Relaxed structures from a DFT study of one He atom on free-standing pristine hexagonal bilayer SiO2

They can include metastable forms, forms that only their symmetry keeps from distorting, and reference structures, such as a clean host or a free molecule. Many lattices were held, and may come from another functional. Learned potentials proposed many of the starting structures, and made any amorphous part.

A sheet (1 He, 56 O and 28 Si atoms), relaxed in r2SCAN+rVV10:
85
Lattice="13.1536 4.5565 0 -10.5229 9.1131 0 0 0 18" pbc="T T F"
O -1.331 2.306 5.976
O 1.3 2.251 5.976
O 3.931 2.305 5.976
O -5.229 4.556 5.976
O 0.032 4.557 5.975
O 5.293 4.556 5.976
O 10.556 4.556 5.976
O -6.591 6.807 5.976
O -1.33 6.808 5.976
O 3.931 6.807 5.976
O 9.192 6.807 5.976
O -3.961 6.862 5.976
O 1.3 6.862 5.976
O 6.562 6.862 5.976
O -7.86 9.113 5.975
O -2.599 9.113 5.976
O 2.663 9.113 5.976
O -3.961 11.364 5.976
O -1.33 11.418 5.976
O 1.301 11.364 5.976
O 3.932 11.418 5.976
Si 2.632 1.518 6.511
Si 0.001 3.038 6.511
Si 5.262 3.038 6.511
Si -5.26 6.075 6.511
Si 0.001 6.075 6.511
Si 5.262 6.075 6.512
Si 10.524 6.075 6.511
Si -7.891 7.594 6.511
Si -2.63 7.594 6.511
Si 2.631 7.594 6.512
Si 7.893 7.594 6.511
Si -2.63 10.632 6.511
Si 2.632 10.632 6.511
Si 0.001 12.151 6.511
O 2.631 1.518 8.124
O 0 3.039 8.124
O 5.262 3.038 8.124
O -5.261 6.075 8.124
O 0 6.075 8.124
O 5.262 6.075 8.124
O 10.523 6.076 8.124
O -7.892 7.594 8.124
O -2.63 7.594 8.124
O 2.631 7.594 8.124
O 7.892 7.595 8.124
O -2.63 10.632 8.124
O 2.631 10.631 8.124
O 0 12.151 8.124
Si 2.631 1.519 9.736
Si 0 3.038 9.736
Si 5.262 3.038 9.737
Si -5.261 6.075 9.737
Si 0 6.075 9.737
Si 5.262 6.075 9.737
Si 10.523 6.075 9.736
Si -7.892 7.594 9.737
Si -2.63 7.594 9.737
Si 2.631 7.594 9.737
Si 7.892 7.594 9.737
Si -2.63 10.632 9.737
Si 2.631 10.632 9.737
Si 0 12.151 9.737
O -1.312 2.273 10.272
O 1.319 2.284 10.272
O 3.949 2.273 10.272
O 6.58 2.283 10.272
O -0.006 4.556 10.273
O 5.256 4.556 10.273
O 10.517 4.556 10.273
O -6.573 6.841 10.272
O -3.943 6.83 10.272
O -1.312 6.84 10.273
O 1.319 6.829 10.273
O 3.949 6.84 10.273
O 6.58 6.83 10.273
O 9.211 6.84 10.273
O -7.899 9.113 10.273
O -2.636 9.113 10.272
O 2.625 9.113 10.273
O 7.886 9.113 10.273
O -1.312 11.386 10.272
O 1.319 11.397 10.273
O 3.95 11.385 10.273
He -10.511 9.115 12.025

A sheet (1 He, 56 O and 28 Si atoms), relaxed in r2SCAN+rVV10:
85
Lattice="13.1536 4.5565 0 -10.5229 9.1131 0 0 0 18" pbc="T T F"
O -1.326 2.298 5.94
O 1.304 2.258 5.939
O 3.935 2.298 5.939
O -5.237 4.556 5.939
O 0.024 4.556 5.94
O 5.286 4.556 5.939
O 10.547 4.556 5.94
O -6.588 6.814 5.939
O -1.326 6.814 5.939
O 3.935 6.815 5.939
O 9.197 6.814 5.939
O -3.957 6.855 5.939
O 1.304 6.855 5.939
O 6.566 6.855 5.939
O -7.868 9.113 5.939
O -2.607 9.113 5.939
O 2.655 9.113 5.94
O -3.957 11.371 5.939
O -1.326 11.411 5.94
O 1.304 11.371 5.939
O 3.935 11.411 5.939
Si 2.631 1.519 6.475
Si 0.001 3.037 6.475
Si 5.262 3.037 6.475
Si -5.261 6.075 6.475
Si 0.001 6.075 6.475
Si 5.262 6.075 6.475
Si 10.524 6.075 6.475
Si -7.892 7.594 6.475
Si -2.63 7.594 6.475
Si 2.632 7.594 6.475
Si 7.893 7.594 6.475
Si -2.63 10.632 6.475
Si 2.631 10.632 6.475
Si 0.001 12.15 6.475
O 2.631 1.519 8.087
O 0.001 3.037 8.088
O 5.262 3.037 8.087
O -5.261 6.076 8.087
O 0 6.075 8.087
O 5.262 6.076 8.087
O 10.524 6.075 8.088
O -7.892 7.594 8.087
O -2.63 7.594 8.087
O 2.632 7.594 8.087
O 7.894 7.593 8.088
O -2.63 10.632 8.087
O 2.631 10.632 8.088
O 0.001 12.15 8.088
Si 2.632 1.519 9.7
Si 0.001 3.037 9.701
Si 5.262 3.038 9.7
Si -5.261 6.075 9.7
Si 0.001 6.075 9.7
Si 5.263 6.075 9.7
Si 10.524 6.075 9.701
Si -7.891 7.594 9.7
Si -2.63 7.594 9.7
Si 2.632 7.594 9.7
Si 7.893 7.594 9.7
Si -2.63 10.632 9.7
Si 2.632 10.632 9.701
Si 0.001 12.15 9.701
O -1.305 2.262 10.237
O 1.325 2.294 10.236
O 3.956 2.263 10.236
O 6.586 2.293 10.236
O -0.017 4.556 10.236
O 5.245 4.556 10.235
O 10.506 4.556 10.236
O -6.567 6.85 10.236
O -3.936 6.819 10.236
O 1.325 6.819 10.235
O 3.956 6.85 10.236
O 6.587 6.819 10.236
O 9.217 6.85 10.236
O -1.306 6.85 10.236
O -7.908 9.113 10.235
O -2.648 9.113 10.236
O 2.614 9.113 10.236
O 7.875 9.113 10.235
O -1.306 11.375 10.236
O 1.325 11.406 10.237
O 3.956 11.376 10.236
He -10.484 9.099 12.061

A sheet (1 He, 56 O and 28 Si atoms), relaxed in r2SCAN+rVV10:
85
Lattice="13.1536 4.5565 0 -10.5229 9.1131 0 0 0 18" pbc="T T F"
O -6.576 6.835 6.85
O 9.208 6.836 6.85
O -1.314 2.277 6.854
O 1.316 2.279 6.854
O 3.947 2.277 6.851
O 6.578 2.28 6.853
O -5.263 4.556 6.853
O -0.001 4.557 6.85
O 5.26 4.557 6.853
O 10.522 4.557 6.855
O -3.946 6.834 6.852
O -1.315 6.836 6.853
O 1.316 6.834 6.853
O 3.947 6.836 6.853
O 6.577 6.834 6.852
O -7.893 9.113 6.854
O -2.632 9.113 6.853
O 2.63 9.113 6.85
O -1.315 11.39 6.85
O 1.316 11.393 6.854
O 3.946 11.392 6.854
Si 2.632 1.519 7.388
Si 0 3.039 7.388
Si 5.262 3.038 7.389
Si -5.261 6.076 7.388
Si 0 6.075 7.388
Si 5.261 6.076 7.388
Si 10.522 6.076 7.388
Si -7.891 7.594 7.388
Si -2.631 7.594 7.388
Si 2.631 7.595 7.388
Si 7.892 7.594 7.388
Si -2.63 10.632 7.388
Si 2.63 10.631 7.388
Si -0.001 12.15 7.388
He 0.001 0 8.986
O 2.636 1.522 9.001
O 0 3.043 9.001
O 5.261 3.037 9.001
O -5.262 6.076 9
O 0 6.075 9.001
O 5.261 6.076 9.001
O 10.518 6.079 9.001
O -7.887 7.591 9
O -2.631 7.594 9.001
O 2.631 7.595 9.001
O 7.893 7.593 9.001
O -2.63 10.632 9.001
O 2.63 10.627 9.001
O -0.005 12.147 9.001
Si 2.632 1.519 10.613
Si 0 3.039 10.613
Si 5.262 3.038 10.614
Si -5.261 6.075 10.613
Si 0 6.075 10.614
Si 5.261 6.075 10.614
Si 10.522 6.076 10.613
Si -7.891 7.593 10.613
Si -2.631 7.594 10.613
Si 2.631 7.595 10.614
Si 7.892 7.594 10.613
Si -2.631 10.631 10.614
Si 2.631 10.631 10.613
Si -0.001 12.15 10.613
O -1.283 2.223 11.145
O 1.347 2.332 11.146
O 6.609 2.333 11.148
O 5.199 4.557 11.148
O 10.459 4.557 11.145
O -3.914 6.779 11.148
O 1.347 6.78 11.148
O 6.608 6.78 11.148
O -6.544 6.889 11.15
O -1.284 6.889 11.148
O 3.977 6.889 11.148
O 9.239 6.89 11.15
O -7.955 9.113 11.145
O -2.694 9.112 11.148
O 2.568 9.113 11.15
O 7.828 9.113 11.147
O 3.978 11.337 11.145
O 1.347 11.447 11.145
O 3.978 2.224 11.15
O -0.063 4.557 11.15
O -1.284 11.336 11.15

A sheet (1 He, 56 O and 28 Si atoms), relaxed in r2SCAN+rVV10:
85
Lattice="13.1536 4.5565 0 -10.5229 9.1131 0 0 0 18" pbc="T T F"
He -10.513 9.109 5.962
O -1.328 2.299 7.741
O 1.302 2.254 7.741
O 3.933 2.299 7.741
O -5.236 4.555 7.741
O 0.026 4.555 7.741
O 5.287 4.555 7.741
O 10.549 4.555 7.742
O -6.59 6.811 7.741
O -1.328 6.811 7.741
O 3.934 6.812 7.741
O 9.195 6.811 7.741
O -3.959 6.855 7.741
O 1.303 6.856 7.741
O 6.564 6.855 7.741
O -7.866 9.111 7.741
O -2.605 9.111 7.741
O 2.656 9.112 7.741
O -3.959 11.367 7.741
O -1.328 11.413 7.741
O 1.302 11.368 7.741
O 3.933 11.412 7.741
Si 2.631 1.517 8.277
Si 0 3.036 8.277
Si 5.261 3.036 8.276
Si -5.261 6.074 8.277
Si 0 6.074 8.277
Si 5.262 6.074 8.276
Si 10.523 6.074 8.277
Si -7.892 7.592 8.277
Si -2.63 7.593 8.276
Si 2.631 7.593 8.277
Si 7.892 7.592 8.277
Si -2.631 10.63 8.276
Si 2.631 10.631 8.277
Si 0 12.15 8.277
O 2.631 1.518 9.89
O 0.001 3.036 9.89
O 5.261 3.037 9.889
O -5.262 6.074 9.889
O 0 6.074 9.889
O 5.261 6.075 9.889
O 10.523 6.074 9.89
O -7.892 7.593 9.89
O -2.631 7.593 9.889
O 2.631 7.593 9.889
O 7.892 7.593 9.889
O -2.631 10.63 9.889
O 2.631 10.631 9.89
O 0 12.15 9.89
Si 2.631 1.517 11.502
Si 0 3.036 11.502
Si 5.261 3.036 11.502
Si -5.261 6.074 11.502
Si 0 6.074 11.502
Si 5.262 6.074 11.502
Si 10.523 6.074 11.502
Si -7.892 7.593 11.502
Si -2.63 7.593 11.502
Si 2.631 7.593 11.502
Si 7.892 7.593 11.502
Si -2.631 10.631 11.502
Si 2.631 10.631 11.502
Si 0 12.15 11.502
O -1.33 2.303 12.038
O 1.301 2.251 12.038
O 3.932 2.302 12.037
O -5.232 4.555 12.037
O 0.03 4.556 12.037
O 5.291 4.555 12.037
O 10.553 4.556 12.038
O -6.591 6.808 12.038
O -1.33 6.808 12.037
O 3.932 6.808 12.037
O 9.193 6.808 12.038
O -3.961 6.859 12.037
O 1.301 6.859 12.037
O 6.562 6.859 12.037
O -7.862 9.112 12.038
O -2.601 9.112 12.037
O 2.66 9.112 12.038
O -3.961 11.364 12.037
O -1.33 11.416 12.037
O 1.301 11.365 12.038
O 3.931 11.416 12.038
